Relaxed structures from a DFT study of one K atom on free-standing monolayer 1H-TaS2 with one S vacancy in the upper face

They can include metastable forms and reference structures, such as a clean host or a free molecule. Learned potentials proposed many of the starting structures, and made any amorphous part.

A slab (KS31Ta16), relaxed in rev-vdW-DF2:
48
Lattice="13.3021 0 0 -6.6511 11.52 0 0 0 17" pbc="T T F"
S -1.685 2.94 5.726
S 1.668 2.94 5.722
S -4.952 8.608 5.726
S 4.94 8.611 5.725
S -3.276 11.515 5.72
S 3.265 11.518 5.724
S 6.646 0.008 5.826
S 4.999 2.898 5.762
S 8.288 2.896 5.763
S 6.641 5.737 5.774
S -0.003 5.758 5.785
S 3.321 5.763 5.83
S 9.971 5.764 5.829
S -1.668 8.646 5.785
S 1.665 8.647 5.784
S -0.009 0.021 6.385
Ta 4.966 1.016 7.35
Ta 1.911 1.106 7.278
Ta 11.381 1.112 7.287
Ta -0.006 3.839 7.332
Ta 6.645 3.83 7.339
Ta 5.028 6.725 7.342
Ta 8.267 6.718 7.341
Ta 6.65 9.336 7.257
Ta -3.316 9.61 7.325
Ta 3.316 9.617 7.327
Ta 8.328 1.017 7.352
Ta 3.351 3.794 7.353
Ta 9.935 3.797 7.353
Ta -1.635 6.738 7.359
Ta 1.631 6.743 7.36
Ta 0.002 9.578 7.358
S 6.644 0.011 8.889
S -1.647 2.881 8.925
S 1.63 2.874 8.923
S 4.997 2.893 8.939
S 8.29 2.892 8.94
S -0.003 5.74 8.925
S 6.644 5.725 8.925
S 3.33 5.765 8.893
S 9.962 5.767 8.893
S -4.98 8.686 8.912
S -1.684 8.658 8.921
S 1.681 8.66 8.924
S 4.972 8.689 8.916
S -3.348 11.508 8.919
S 3.336 11.51 8.925
K 6.654 7.578 11.28

A slab (KS31Ta16), relaxed in rev-vdW-DF2:
48
Lattice="13.3021 0 0 -6.6511 11.52 0 0 0 17" pbc="T T F"
S 1.647 2.945 6.12
S 11.576 2.944 6.125
S 4.889 8.561 6.118
S 8.339 8.559 6.119
S -3.278 11.48 6.121
S 3.204 11.484 6.125
S 4.978 2.882 6.209
S 8.246 2.88 6.209
S -0.034 5.743 6.209
S 6.61 5.709 6.209
S -1.692 8.618 6.209
S 1.626 8.618 6.209
S 3.293 5.738 6.265
S 9.935 5.739 6.263
S -0.037 11.508 6.264
S 6.612 11.503 6.783
Ta 1.888 1.089 7.622
Ta 11.343 1.092 7.631
Ta 6.617 9.281 7.618
Ta -0.037 3.819 7.739
Ta -3.354 9.577 7.736
Ta 3.29 9.583 7.738
Ta 4.934 0.993 7.786
Ta 8.296 0.996 7.788
Ta 3.319 3.776 7.788
Ta 6.613 3.823 7.8
Ta 9.903 3.778 7.788
Ta -1.67 6.711 7.789
Ta 1.601 6.716 7.791
Ta 5.006 6.697 7.787
Ta 8.224 6.691 7.785
Ta -0.03 9.552 7.789
S 1.578 2.815 9.328
S 11.646 2.821 9.329
S -0.035 5.702 9.348
S 3.292 5.74 9.327
S 9.936 5.741 9.325
S -1.729 8.639 9.344
S 1.661 8.64 9.347
S 4.968 8.687 9.326
S 8.262 8.684 9.322
S -3.423 11.483 9.324
S -0.038 11.506 9.325
S 3.346 11.485 9.329
S 4.957 2.868 9.38
S 8.267 2.868 9.381
S 6.611 5.734 9.379
K 6.637 11.479 10.882

A slab (KS31Ta16), relaxed in rev-vdW-DF2:
48
Lattice="13.3021 0 0 -6.6511 11.52 0 0 0 17" pbc="T T F"
K 6.65 10.301 5.866
S -1.673 2.921 7.905
S 1.664 2.919 7.905
S 5.003 2.902 7.914
S 8.29 2.901 7.915
S 0.001 5.75 7.944
S 6.646 5.75 7.922
S -4.969 8.626 7.93
S 4.964 8.628 7.927
S -1.676 8.651 7.949
S 1.68 8.652 7.945
S -3.299 11.509 7.905
S 3.291 11.511 7.901
S 6.647 0.012 7.97
S 3.333 5.766 7.982
S 9.964 5.767 7.98
S 13.299 0.002 8.728
Ta 4.969 1.02 9.504
Ta 8.33 1.02 9.504
Ta 1.939 1.126 9.52
Ta 11.36 1.129 9.518
Ta -0.005 3.841 9.508
Ta 3.359 3.799 9.513
Ta 6.647 3.847 9.499
Ta 9.935 3.802 9.511
Ta -1.64 6.728 9.517
Ta 1.641 6.736 9.519
Ta 5.045 6.717 9.525
Ta 8.257 6.711 9.524
Ta -3.311 9.603 9.52
Ta 0.008 9.582 9.512
Ta 3.317 9.614 9.518
Ta 6.652 9.291 9.583
S 6.648 0.015 11.036
S 3.327 5.76 11.048
S 9.971 5.76 11.048
S -1.651 2.91 11.112
S 1.64 2.909 11.114
S 5.007 2.898 11.09
S 8.287 2.897 11.089
S 0 5.748 11.083
S 6.647 5.735 11.1
S -4.944 8.641 11.133
S -1.665 8.648 11.08
S 4.939 8.646 11.134
S 1.671 8.651 11.083
S -3.311 11.504 11.111
S 3.305 11.507 11.111

A slab (KS31Ta16), relaxed in rev-vdW-DF2:
48
Lattice="13.3021 0 0 -6.6511 11.52 0 0 0 17" pbc="T T F"
K 5.545 10.892 5.887
S 1.655 2.908 7.905
S 4.991 2.888 7.915
S 8.278 2.887 7.913
S 11.62 2.9 7.899
S -0.01 5.735 7.938
S 6.634 5.732 7.913
S -1.686 8.641 7.94
S 1.664 8.639 7.94
S 4.945 8.601 7.909
S 8.32 8.62 7.902
S -3.305 11.503 7.907
S 3.263 11.511 7.908
S 6.636 0.003 7.975
S 3.32 5.749 7.978
S 9.957 5.752 7.966
S 6.64 11.518 8.715
Ta 4.958 1.012 9.511
Ta 8.312 1.014 9.514
Ta 1.931 1.11 9.52
Ta 11.359 1.12 9.532
Ta -0.013 3.826 9.504
Ta 3.348 3.785 9.512
Ta 6.634 3.834 9.497
Ta 9.924 3.792 9.503
Ta -1.653 6.718 9.506
Ta 1.628 6.723 9.513
Ta 5.035 6.703 9.515
Ta 8.246 6.702 9.503
Ta 6.652 9.281 9.535
Ta -3.332 9.592 9.506
Ta -0.009 9.571 9.511
Ta 3.308 9.595 9.511
S 6.636 0 11.042
S 3.317 5.751 11.041
S 9.957 5.752 11.035
S -1.665 2.905 11.111
S 1.628 2.899 11.113
S 4.996 2.89 11.094
S 8.279 2.893 11.09
S -0.015 5.738 11.074
S 6.64 5.729 11.09
S -4.967 8.631 11.112
S -1.684 8.635 11.073
S 1.661 8.639 11.075
S 4.941 8.64 11.108
S -3.323 11.486 11.111
S 3.293 11.49 11.106

A slab (KS31Ta16), relaxed in rev-vdW-DF2:
48
Lattice="13.3021 0 0 -6.6511 11.52 0 0 0 17" pbc="T T F"
K -5.574 10.896 5.888
S -1.683 2.916 7.901
S 1.653 2.902 7.897
S 4.997 2.893 7.91
S 8.283 2.892 7.912
S -0.007 5.74 7.933
S 6.639 5.738 7.909
S -4.969 8.606 7.909
S -1.679 8.644 7.941
S 1.672 8.648 7.933
S 4.959 8.629 7.897
S -3.29 11.511 7.909
S 3.279 11.511 7.901
S 6.641 0.009 7.972
S 3.322 5.756 7.966
S 9.959 5.756 7.971
S 13.287 0.003 8.716
Ta 4.966 1.016 9.511
Ta 8.323 1.017 9.508
Ta 1.923 1.122 9.536
Ta 11.349 1.122 9.513
Ta -0.014 3.834 9.501
Ta 3.35 3.792 9.501
Ta 6.641 3.84 9.493
Ta 9.927 3.795 9.507
Ta -1.644 6.719 9.507
Ta 1.635 6.731 9.504
Ta 5.037 6.714 9.501
Ta 8.249 6.703 9.51
Ta 6.635 9.285 9.536
Ta -3.318 9.59 9.511
Ta 0.005 9.575 9.508
Ta 3.318 9.607 9.501
S 6.641 0.005 11.039
S 3.323 5.756 11.031
S 9.962 5.757 11.038
S -1.658 2.906 11.108
S 1.633 2.91 11.112
S 4.996 2.899 11.086
S 8.279 2.895 11.089
S -0.004 5.743 11.072
S 6.634 5.735 11.086
S -4.964 8.639 11.106
S -1.673 8.64 11.07
S 1.671 8.643 11.072
S 4.943 8.642 11.112
S -3.317 11.49 11.106
S 3.3 11.494 11.108
